Relaxed point defects in Mg2GeO4 (Fd-3m)

Each is one defect in a periodic cell, named by the atoms that it adds and removes. Nearby atoms may have rearranged, and its site needn't be the most stable one. Unless it was free, the lattice is the bulk crystal's, which may come from another functional.

One O vacancy (Ge12Mg24O47, charge +2), loosely relaxed in HSE06:
83
Lattice="8.2476 -4.1238 4.1238 8.2476 4.1238 -4.1238 4.1238 8.2476 4.1238" pbc="T T T"
O 6.178 2.074 -2.057
Mg 10.286 3.95 -2.089
O 8.273 4.13 -2.092
O 10.357 2.022 -2.018
Ge 7.218 3.097 -1.031
Ge 11.808 7.683 -0.561
O 10.314 4.174 -0.077
O 8.279 6.186 -0.082
O 2.035 0.007 0.023
O 6.165 0.012 0.025
Mg 8.235 -0.006 0.01
O 14.428 0.009 -0.004
O 4.044 2.061 0.038
O 8.259 2.057 -0.021
Mg 10.317 2.06 0.032
O 12.349 2.067 -0.015
O 6.183 4.133 -0.013
Mg 12.368 4.114 -0.003
O 14.432 4.104 0.003
O 12.42 6.187 0.04
O 10.312 8.289 0.045
O 12.369 10.223 -0.007
Ge 13.354 1.018 1.016
Ge 9.295 5.178 1.005
Ge 5.132 1.053 1.052
Ge 13.461 9.294 1.082
Mg 10.304 0.004 2.042
Mg 16.276 2.018 2.016
Mg 6.256 4.141 2.018
O 8.275 4.13 2.044
O 12.352 4.122 2.046
O 12.345 8.222 1.981
O 16.488 8.241 2.043
Mg 4.161 -2.071 2.077
O 4.052 0.047 2.071
O 8.257 -0.004 2.068
O 12.342 -0.021 2.056
O 6.184 2.079 2.073
Mg 8.254 2.055 2.058
O 10.303 2.052 2.059
O 14.347 2.062 2.066
O 16.534 4.037 2.061
Mg 14.412 4.119 2.059
O 4.176 4.166 2.066
Mg 12.375 6.143 2.112
O 6.194 6.195 2.054
O 10.308 6.213 2.051
O 14.437 6.166 2.059
O 8.232 8.261 2.057
Mg 10.262 8.269 2.127
Ge 7.222 -1.038 3.089
Ge 11.33 3.09 3.09
Ge 7.219 7.22 3.093
Ge 15.46 7.211 3.087
Mg 10.266 -2.106 3.903
O 8.27 -2.084 4.143
Mg 12.36 -0.009 4.108
Mg 6.26 2.009 4.14
O 8.28 2.04 4.13
O 12.354 2.045 4.122
Mg 14.409 2.067 4.12
O 6.12 4.093 4.1
Mg 8.267 4.108 4.115
O 10.31 4.129 4.124
O 14.423 4.104 4.098
Mg 16.478 4.117 4.111
O 8.224 6.18 4.139
Mg 10.294 6.184 4.123
O 12.344 6.195 4.114
O 16.494 6.17 4.111
Mg 18.512 6.238 4.134
O 14.412 8.249 4.1
O 10.315 -0.09 4.165
Ge 13.383 5.142 5.109
Ge 9.301 0.996 5.171
Mg 12.384 2.114 6.14
O 14.434 6.189 6.097
O 10.328 2.04 6.202
Mg 10.3 4.114 6.171
O 12.369 4.131 6.186
O 10.312 6.182 6.187
Mg 16.49 6.193 6.164
Mg 12.347 4.109 8.224

One O vacancy (Ge12Mg24O47, charge +1, atomic moments summing to 0.6 μB), loosely relaxed in HSE06:
83
Lattice="8.2476 -4.1238 4.1238 8.2476 4.1238 -4.1238 4.1238 8.2476 4.1238" pbc="T T T"
O 6.188 2.077 -2.052
Mg 10.279 3.942 -2.094
O 8.271 4.149 -2.073
Ge 7.223 3.101 -1.023
Ge 11.413 7.287 -0.961
O 10.308 4.16 -0.069
O 8.276 6.189 -0.064
O 2.053 0.026 0.023
O 6.176 0.008 0.014
Mg 8.25 0.002 0.004
O 10.311 0.001 0.002
O 14.433 0.01 0.003
O 4.062 2.064 0.033
O 8.261 2.07 0
Mg 10.313 2.052 0.011
O 12.354 2.072 -0.011
Mg 4.124 4.125 0.008
O 6.191 4.137 0
Mg 12.369 4.132 0
O 14.437 4.118 0.007
O 12.414 6.192 0.035
Mg 8.255 8.249 -0.003
O 10.32 8.284 0.04
O 12.382 10.314 0.007
Ge 5.14 1.04 1.042
Ge 13.364 1.023 1.021
Ge 9.285 5.164 1.014
Ge 13.4 9.244 1.024
Mg 16.308 2.032 2.031
O 6.189 -2.058 2.069
O 4.059 0.033 2.065
O 8.263 -0.002 2.068
Mg 10.314 0.011 2.052
O 12.355 -0.01 2.07
O 6.188 2.063 2.064
Mg 8.252 2.062 2.063
O 10.309 2.062 2.061
O 14.361 2.07 2.07
Mg 6.213 4.13 2.062
O 8.261 4.128 2.053
O 12.359 4.134 2.055
Mg 14.417 4.135 2.065
O 16.529 4.055 2.062
O 4.169 4.162 2.071
O 6.198 6.2 2.064
O 10.303 6.195 2.056
Mg 12.372 6.186 2.076
O 14.444 6.176 2.064
O 12.362 8.237 2.071
O 16.509 8.245 2.06
O 8.247 8.263 2.066
Mg 10.308 8.258 2.087
O 14.444 10.245 2.071
Mg 16.509 10.295 2.071
Ge 7.223 -1.028 3.094
Ge 11.337 3.099 3.096
Ge 7.226 7.225 3.099
Ge 15.47 7.218 3.093
Mg 10.28 -2.092 3.94
O 8.271 -2.073 4.147
O 8.266 2.047 4.127
Mg 6.215 2.055 4.131
O 12.36 2.059 4.134
Mg 14.416 2.072 4.135
O 6.201 4.109 4.115
Mg 8.257 4.122 4.126
O 10.308 4.133 4.129
O 14.438 4.113 4.107
O 8.245 6.195 4.14
Mg 10.305 6.188 4.123
O 12.356 6.192 4.114
O 16.509 6.18 4.117
Mg 18.559 6.203 4.129
O 10.313 -0.069 4.159
Ge 13.392 5.146 5.119
Ge 9.291 1.014 5.165
O 14.441 6.192 6.118
O 10.318 2.052 6.192
Mg 12.379 2.079 6.187
Mg 10.309 4.119 6.18
O 12.375 4.131 6.188
Mg 16.506 6.195 6.169
Mg 12.359 4.114 8.235

One O vacancy (Ge12Mg24O47), loosely relaxed in HSE06:
83
Lattice="8.2476 -4.1238 4.1238 8.2476 4.1238 -4.1238 4.1238 8.2476 4.1238" pbc="T T T"
Mg 4.141 2.072 -2.07
O 6.197 2.078 -2.055
Mg 12.38 2.056 -2.052
Mg 10.302 4.023 -2.069
O 8.275 4.155 -2.062
Ge 11.241 7.115 -1.133
Ge 7.229 3.104 -1.023
O 2.065 0.033 0.029
O 6.183 0.006 0.002
Mg 8.25 0.002 0.001
O 10.315 0.007 0.008
O 14.439 0.005 0.008
O 4.095 2.063 0.009
O 8.262 2.069 0.005
Mg 10.315 2.059 0.007
O 12.366 2.075 -0.001
Mg 4.124 4.126 0.034
O 6.194 4.137 0.001
O 10.303 4.134 -0.032
O 14.441 4.12 0.007
Mg 12.37 4.156 0.001
Mg 6.176 6.196 0.018
O 8.254 6.187 -0.03
O 12.394 6.187 0.019
Mg 14.414 6.194 -0.003
Mg 8.28 8.25 0
O 10.313 8.268 0.023
Mg 10.324 10.287 -0.003
O 12.384 10.333 0.011
Ge 5.149 1.037 1.036
Ge 13.387 1.029 1.031
Ge 9.28 5.161 1.025
Ge 13.392 9.253 1.018
Mg 12.364 6.198 2.036
Mg 10.321 8.248 2.043
O 6.197 -2.06 2.07
O 4.094 0.008 2.061
O 8.262 0 2.064
Mg 10.318 0.011 2.059
O 12.366 0 2.077
O 6.199 2.056 2.057
Mg 8.249 2.068 2.067
O 10.308 2.065 2.064
O 14.404 2.071 2.071
Mg 16.398 2.057 2.057
O 4.149 4.146 2.066
Mg 6.167 4.123 2.075
O 8.247 4.128 2.06
O 12.367 4.131 2.063
Mg 14.424 4.14 2.069
O 16.504 4.09 2.06
Mg 4.121 6.162 2.077
O 6.193 6.202 2.074
O 10.299 6.185 2.072
O 14.442 6.186 2.067
O 12.373 8.247 2.083
O 8.249 8.262 2.071
O 16.508 8.256 2.065
O 14.436 10.277 2.065
Ge 7.228 -1.025 3.1
Ge 11.339 3.101 3.1
Ge 7.225 7.228 3.106
Ge 15.47 7.222 3.094
Mg 10.305 -2.067 4.029
O 8.274 -2.065 4.149
O 10.305 -0.032 4.134
O 8.249 2.056 4.127
O 12.368 2.067 4.132
O 6.209 4.122 4.127
Mg 8.251 4.124 4.127
O 10.306 4.134 4.132
O 14.447 4.121 4.118
O 8.251 6.194 4.141
Mg 10.312 6.192 4.124
O 12.368 6.189 4.114
O 16.505 6.191 4.125
Mg 4.123 8.244 4.122
Ge 13.4 5.15 5.138
Ge 9.283 1.025 5.163
O 10.307 2.071 6.184
Mg 10.314 4.122 6.188
O 12.378 4.125 6.192
O 14.44 6.192 6.158

N in place of one O atom (Ge12Mg24NO47, charge +1, atomic moments summing to 1.5 μB), loosely relaxed in r2SCAN:
84
Lattice="8.2476 -4.1238 4.1238 8.2476 4.1238 -4.1238 4.1238 8.2476 4.1238" pbc="T T T"
Mg 10.262 3.999 -2.11
O 8.241 4.118 -2.088
O 6.166 2.063 -2.048
N 10.374 6.253 -1.997
Ge 7.212 3.089 -1.024
Ge 11.482 7.353 -0.896
O 10.315 4.161 -0.062
O 8.283 6.19 -0.063
O 6.184 0.004 0.012
Mg 8.253 0.001 0.005
O 10.309 0.004 0.003
O 4.064 2.065 0.035
O 8.26 2.063 0.005
Mg 10.313 2.057 0.005
O 12.354 2.076 -0.013
Mg 4.124 4.123 0.003
O 6.183 4.133 0.005
Mg 12.372 4.13 0.001
O 14.431 4.126 0.004
Mg 8.253 8.247 -0.004
O 12.372 10.304 -0.004
O 12.428 6.194 0.05
O 10.32 8.295 0.051
Ge 5.151 1.039 1.041
Ge 13.371 1.023 1.021
Ge 9.288 5.163 1.026
Ge 13.409 9.264 1.033
Mg 16.364 2.013 2.009
O 6.201 6.188 2.039
O 4.064 0.038 2.07
O 8.261 0.005 2.062
Mg 10.311 0.001 2.054
O 12.354 -0.014 2.071
O 6.189 2.073 2.072
Mg 8.253 2.06 2.06
O 10.306 2.056 2.056
O 14.389 2.066 2.064
Mg 6.22 4.136 2.057
O 8.261 4.123 2.059
O 12.366 4.134 2.051
Mg 14.423 4.12 2.06
O 16.532 4.059 2.063
O 4.18 4.173 2.067
O 10.316 6.201 2.058
Mg 12.385 6.184 2.088
O 14.448 6.166 2.064
O 12.366 8.239 2.071
O 16.505 8.25 2.054
O 8.254 8.259 2.056
Mg 10.307 8.262 2.092
O 14.447 10.277 2.075
Mg 16.497 10.3 2.065
Ge 7.21 -1.028 3.081
Ge 11.338 3.096 3.093
Ge 7.225 7.214 3.085
Ge 15.472 7.217 3.095
Mg 10.26 -2.111 3.991
O 8.241 -2.086 4.115
Mg 6.222 2.056 4.138
O 8.264 2.057 4.12
O 12.366 2.052 4.129
Mg 14.422 2.063 4.116
O 6.199 4.114 4.115
Mg 8.257 4.125 4.125
O 10.305 4.133 4.127
O 14.441 4.108 4.104
O 8.25 6.188 4.135
Mg 10.305 6.186 4.121
O 12.358 6.195 4.117
O 16.508 6.173 4.123
Mg 18.553 6.208 4.136
O 6.162 8.242 4.116
O 18.549 8.248 4.115
O 10.316 -0.064 4.157
Ge 13.396 5.144 5.126
Ge 9.29 1.024 5.16
O 14.44 6.188 6.141
O 10.323 2.054 6.196
Mg 12.386 2.085 6.178
Mg 10.304 4.122 6.177
O 12.363 4.122 6.18
O 10.292 6.191 6.176
Mg 16.491 6.188 6.173
Mg 12.349 4.106 8.225

N in place of one O atom (Ge26Mg52NO103, charge -1), relaxed in r2SCAN:
182
Lattice="12.3713 0 -4.1238 4.1238 -12.3713 0 0 4.1238 -12.3713" pbc="T T T"
Ge 13.408 -7.214 -15.462
O 12.368 -8.252 -14.427
Mg 10.311 -8.243 -14.428
O 10.313 -6.188 -14.447
O 14.44 -6.178 -14.427
O 12.378 -4.115 -14.438
Mg 14.434 -4.122 -14.432
O 10.317 -2.054 -14.428
Mg 12.372 -2.058 -14.431
O 8.252 0.004 -14.439
Mg 10.309 0 -14.43
O 12.366 -0.001 -14.426
O 10.293 2.046 -14.435
Mg 8.247 2.062 -14.43
Ge 11.339 -5.153 -13.401
Ge 7.217 -1.035 -13.402
Ge 11.33 3.084 -13.397
O 6.181 -8.268 -12.392
O 10.317 -8.253 -12.375
Mg 4.131 -8.239 -12.364
Mg 12.367 -8.246 -12.368
O 14.417 -8.249 -12.361
O 4.103 -6.19 -12.393
O 8.278 -6.18 -12.411
O 12.378 -6.189 -12.366
Mg 14.432 -6.185 -12.371
O 6.191 -4.093 -12.412
O 10.312 -4.113 -12.366
O 14.441 -4.124 -12.372
Mg 2.067 -2.06 -12.367
O 4.12 -2.054 -12.377
O 8.258 -2.06 -12.367
Mg 10.308 -2.064 -12.368
O 12.367 -2.053 -12.374
O 2.068 -0.003 -12.376
Mg 4.127 -0.004 -12.37
O 6.183 0.006 -12.368
O 10.315 -0.006 -12.375
Mg 12.372 0.001 -12.368
O 4.134 2.045 -12.373
O 12.37 2.048 -12.36
Mg 6.184 2.064 -12.369
O 8.241 2.065 -12.374
Mg 6.193 -6.18 -12.337
Mg 8.24 -4.132 -12.338
Ge 9.267 -7.213 -11.336
Ge 5.159 -3.104 -11.337
Ge 13.403 -3.092 -11.339
Ge 1.033 1.037 -11.338
Ge 9.279 1.03 -11.339
O 4.103 -8.268 -10.314
O 8.277 -8.288 -10.304
Mg 6.192 -8.213 -10.304
O 12.377 -8.244 -10.312
Mg 14.435 -8.245 -10.312
Mg 4.159 -6.179 -10.303
N 6.166 -6.205 -10.329
O 10.319 -6.182 -10.306
Mg 12.363 -6.185 -10.308
O 14.415 -6.189 -10.307
O 4.084 -4.093 -10.304
O 8.285 -4.087 -10.295
Mg 10.299 -4.122 -10.3
O 12.365 -4.126 -10.302
O 2.049 -2.058 -10.312
O 6.189 -2.051 -10.306
Mg 8.249 -2.073 -10.3
O 10.314 -2.057 -10.313
O 4.129 0.007 -10.313
Mg 6.187 -0.008 -10.31
O 8.246 -0.008 -10.302
O 12.381 0.01 -10.312
O 6.189 2.044 -10.313
O 2.068 2.069 -10.302
Mg 4.125 2.061 -10.309
O 10.315 2.066 -10.302
Ge 11.336 -9.278 -9.278
Ge 7.177 -5.194 -9.318
Ge 3.094 -1.032 -9.277
Ge 11.345 -1.026 -9.275
Mg 8.239 -8.214 -8.255
O 14.436 -8.25 -8.254
Mg 4.157 -4.131 -8.256
O 12.375 -10.315 -8.243
Mg 14.433 -10.306 -8.248
O 6.191 -8.287 -8.217
O 10.311 -8.242 -8.238
O 4.083 -6.18 -8.217
O 8.284 -6.17 -8.21
Mg 10.298 -6.176 -8.246
O 12.363 -6.178 -8.249
O 6.2 -4.086 -8.211
O 10.332 -4.117 -8.242
Mg 12.373 -4.121 -8.245
O 4.129 -2.059 -8.237
Mg 6.195 -2.072 -8.246
O 12.383 -2.063 -8.242
O 8.253 -2.039 -8.242
O 2.058 0.007 -8.239
O 6.193 -0.006 -8.25
Mg 8.25 0.002 -8.245
O 10.308 0.012 -8.241
Mg 2.063 2.063 -8.246
O 4.123 2.07 -8.248
Ge 5.158 -7.212 -7.228
Ge 13.4 -7.215 -7.216
Ge 9.278 -3.093 -7.217
Ge 5.156 1.032 -7.216
Mg 4.128 -10.304 -6.184
O 6.183 -10.322 -6.182
O 10.317 -10.303 -6.178
Mg 12.371 -10.306 -6.186
O 14.417 -10.311 -6.203
O 4.118 -8.251 -6.178
O 12.365 -8.25 -6.18
O 8.258 -8.242 -6.183
Mg 10.307 -8.243 -6.187
O 6.189 -6.182 -6.176
Mg 8.249 -6.176 -6.196
O 10.314 -6.189 -6.181
O 14.437 -6.178 -6.18
O 4.129 -4.113 -6.185
Mg 6.195 -4.122 -6.197
O 8.253 -4.117 -6.163
O 12.383 -4.117 -6.187
O 2.067 -2.053 -6.178
Mg 4.128 -2.063 -6.188
O 6.182 -2.056 -6.181
O 10.317 -2.054 -6.178
Mg 12.373 -2.06 -6.184
Mg 2.064 0.001 -6.182
O 4.121 -0.004 -6.177
O 8.254 0.012 -6.187
Mg 10.311 0.003 -6.184
O 12.364 -0.007 -6.184
Ge 7.218 -9.277 -5.156
Ge 15.454 -9.273 -5.165
Ge 3.093 -5.154 -5.159
Ge 11.345 -5.151 -5.15
Ge 7.22 -1.026 -5.15
O 4.119 -10.303 -4.127
O 8.256 -10.313 -4.118
Mg 10.313 -10.307 -4.123
O 12.37 -10.302 -4.129
O 10.318 -8.25 -4.128
Mg 4.125 -8.243 -4.128
O 6.182 -8.242 -4.117
Mg 12.372 -8.244 -4.123
O 14.419 -8.236 -4.126
O 4.127 -6.188 -4.119
Mg 6.186 -6.184 -4.132
O 8.246 -6.178 -4.13
O 12.38 -6.188 -4.114
O 2.056 -4.119 -4.12
O 6.193 -4.125 -4.132
Mg 8.25 -4.121 -4.122
O 10.308 -4.117 -4.112
Mg 2.065 -2.062 -4.124
O 4.121 -2.056 -4.13
O 8.254 -2.063 -4.113
Mg 10.311 -2.06 -4.122
O 12.364 -2.06 -4.131
O 2.069 -0.005 -4.125
Mg 4.127 0.001 -4.123
O 6.183 0.01 -4.115
O 10.311 -0.007 -4.131
Ge 5.157 -11.338 -3.087
Ge 9.279 -7.215 -3.092
Ge 5.156 -3.092 -3.095
O 6.193 -10.303 -2.055
Mg 8.249 -10.308 -2.062
O 4.122 -8.237 -2.079
Mg 6.186 -8.247 -2.063
O 8.247 -8.248 -2.054
Mg 4.126 -6.187 -2.06
O 6.182 -6.182 -2.08
Mg 2.065 -4.124 -2.062
O 4.121 -4.13 -2.059
O 2.06 -2.078 -2.078
O 6.193 -2.056 -2.058
O 4.136 -0.001 -2.076
Ge 3.098 -1.041 -1.041

N in place of one O atom (Ge26Mg52NO103, atomic moments summing to 0.7 μB), loosely relaxed in r2SCAN:
182
Lattice="12.3713 0 -4.1238 4.1238 -12.3713 0 0 4.1238 -12.3713" pbc="T T T"
Ge 13.388 -7.223 -15.469
O 12.358 -8.257 -14.426
O 10.302 -6.191 -14.436
O 14.419 -6.185 -14.429
O 12.379 -4.12 -14.439
Mg 14.437 -4.128 -14.435
O 10.318 -2.059 -14.426
Mg 12.375 -2.067 -14.431
O 8.251 0.005 -14.438
Mg 10.307 -0.006 -14.432
O 12.364 -0.012 -14.426
O 10.293 2.046 -14.438
Mg 8.24 2.059 -14.432
Ge 11.342 -5.155 -13.403
Ge 7.215 -1.033 -13.404
Ge 11.324 3.075 -13.396
O 6.17 -8.246 -12.368
O 10.305 -8.25 -12.37
Mg 12.365 -8.246 -12.369
O 14.423 -8.245 -12.365
O 4.108 -6.201 -12.384
Mg 6.157 -6.173 -12.407
O 8.231 -6.177 -12.37
O 12.375 -6.192 -12.365
Mg 14.431 -6.187 -12.371
O 6.193 -4.112 -12.404
Mg 8.245 -4.118 -12.358
O 10.309 -4.121 -12.367
O 14.449 -4.132 -12.38
O 4.119 -2.061 -12.371
O 8.254 -2.059 -12.366
Mg 10.31 -2.065 -12.371
O 12.37 -2.062 -12.376
O 2.068 -0.01 -12.376
Mg 4.125 -0.001 -12.369
O 6.18 0.006 -12.367
O 10.314 -0.005 -12.376
Mg 12.372 -0.006 -12.369
O 12.375 2.049 -12.367
O 4.125 2.06 -12.362
Mg 6.182 2.062 -12.37
O 8.24 2.068 -12.375
Ge 9.275 -7.206 -11.335
Ge 5.167 -3.098 -11.346
Ge 13.41 -3.096 -11.342
Ge 1.028 1.02 -11.342
Ge 9.277 1.03 -11.34
O 4.102 -8.267 -10.323
Mg 6.142 -8.286 -10.296
O 8.217 -8.231 -10.303
O 12.375 -8.242 -10.315
Mg 14.432 -8.248 -10.31
Mg 4.068 -6.231 -10.339
N 6.218 -6.177 -10.31
O 10.317 -6.177 -10.301
Mg 12.374 -6.186 -10.31
O 14.433 -6.191 -10.318
O 4.141 -4.163 -10.314
O 8.293 -4.084 -10.302
Mg 10.321 -4.112 -10.308
O 12.373 -4.131 -10.304
O 2.065 -2.074 -10.314
O 6.194 -2.059 -10.304
Mg 8.26 -2.053 -10.307
O 10.317 -2.056 -10.317
O 4.129 0.006 -10.314
Mg 6.184 0.002 -10.311
O 8.24 -0.002 -10.302
O 12.382 0.009 -10.315
O 2.062 2.052 -10.299
Mg 4.119 2.067 -10.307
O 6.174 2.064 -10.316
O 10.315 2.068 -10.308
Ge 11.339 -9.277 -9.278
Ge 3.097 -1.031 -9.279
Ge 11.347 -1.026 -9.278
Ge 7.269 -5.117 -9.244
Mg 14.431 -10.308 -8.253
O 14.438 -8.252 -8.254
O 4.126 -6.191 -8.274
O 12.37 -6.178 -8.254
Mg 4.143 -4.132 -8.252
O 6.191 -0.003 -8.255
O 4.12 2.072 -8.253
O 12.375 -10.313 -8.244
O 6.19 -8.279 -8.237
Mg 8.242 -8.232 -8.242
O 10.305 -8.241 -8.245
O 8.291 -6.177 -8.213
Mg 10.319 -6.182 -8.238
O 6.195 -4.097 -8.225
O 10.329 -4.123 -8.248
Mg 12.379 -4.121 -8.246
O 4.132 -2.072 -8.249
Mg 6.191 -2.057 -8.243
O 12.382 -2.065 -8.243
O 8.249 -2.048 -8.247
O 2.058 -0.001 -8.241
Mg 8.249 0.004 -8.245
O 10.307 0.009 -8.244
Mg 2.066 2.05 -8.24
Ge 5.163 -7.22 -7.221
Ge 13.403 -7.216 -7.217
Ge 9.283 -3.092 -7.217
Ge 5.156 1.034 -7.219
Mg 4.125 -10.307 -6.187
O 6.182 -10.321 -6.185
O 10.312 -10.302 -6.18
Mg 12.366 -10.308 -6.189
O 14.419 -10.314 -6.2
O 12.367 -8.252 -6.181
O 4.116 -8.249 -6.186
O 8.254 -8.241 -6.185
Mg 10.308 -8.246 -6.187
O 6.194 -6.178 -6.187
Mg 8.259 -6.182 -6.18
O 10.316 -6.192 -6.181
O 14.44 -6.183 -6.179
O 4.133 -4.123 -6.194
Mg 6.191 -4.117 -6.184
O 8.249 -4.123 -6.173
O 12.382 -4.12 -6.188
O 2.072 -2.06 -6.182
Mg 4.127 -2.065 -6.19
O 6.18 -2.061 -6.187
O 10.317 -2.055 -6.178
Mg 12.371 -2.065 -6.188
Mg 2.065 -0.004 -6.185
O 4.121 -0.006 -6.184
O 8.251 0.008 -6.189
Mg 10.307 0 -6.188
O 12.365 -0.007 -6.188
Ge 7.216 -9.278 -5.156
Ge 15.453 -9.276 -5.168
Ge 3.096 -5.155 -5.156
Ge 7.215 -1.028 -5.153
Ge 11.346 -5.155 -5.15
O 4.115 -10.302 -4.133
O 8.251 -10.314 -4.118
Mg 10.305 -10.307 -4.123
O 12.36 -10.304 -4.133
O 10.314 -8.252 -4.128
Mg 4.124 -8.245 -4.129
O 6.18 -8.239 -4.123
Mg 12.37 -8.247 -4.123
O 14.428 -8.244 -4.119
O 4.13 -6.19 -4.119
Mg 6.185 -6.183 -4.129
O 8.242 -6.178 -4.128
O 12.382 -6.192 -4.114
O 2.062 -4.119 -4.118
O 6.191 -4.127 -4.13
Mg 8.25 -4.121 -4.121
O 10.307 -4.119 -4.115
Mg 2.066 -2.063 -4.125
O 4.12 -2.057 -4.13
O 8.25 -2.064 -4.116
Mg 10.307 -2.065 -4.124
O 12.365 -2.066 -4.13
O 2.068 -0.009 -4.131
Mg 4.124 0.001 -4.125
O 6.18 0.008 -4.116
O 10.306 -0.008 -4.131
Mg 12.365 -0.012 -4.137
Ge 5.152 -11.343 -3.103
Ge 9.278 -7.215 -3.091
Ge 5.154 -3.094 -3.093
O 6.186 -10.3 -2.072
Mg 8.245 -10.306 -2.06
O 8.245 -8.252 -2.054
O 4.127 -8.242 -2.073
Mg 6.189 -8.24 -2.074
Mg 4.126 -6.185 -2.06
O 6.179 -6.185 -2.075
Mg 2.065 -4.126 -2.061
O 4.119 -4.129 -2.054
O 2.057 -2.069 -2.068
O 6.185 -2.056 -2.054
O 4.125 0.008 -2.066
Mg 6.18 0 -2.059
Ge 3.089 -1.03 -1.03
Mg 2.064 -6.188 0
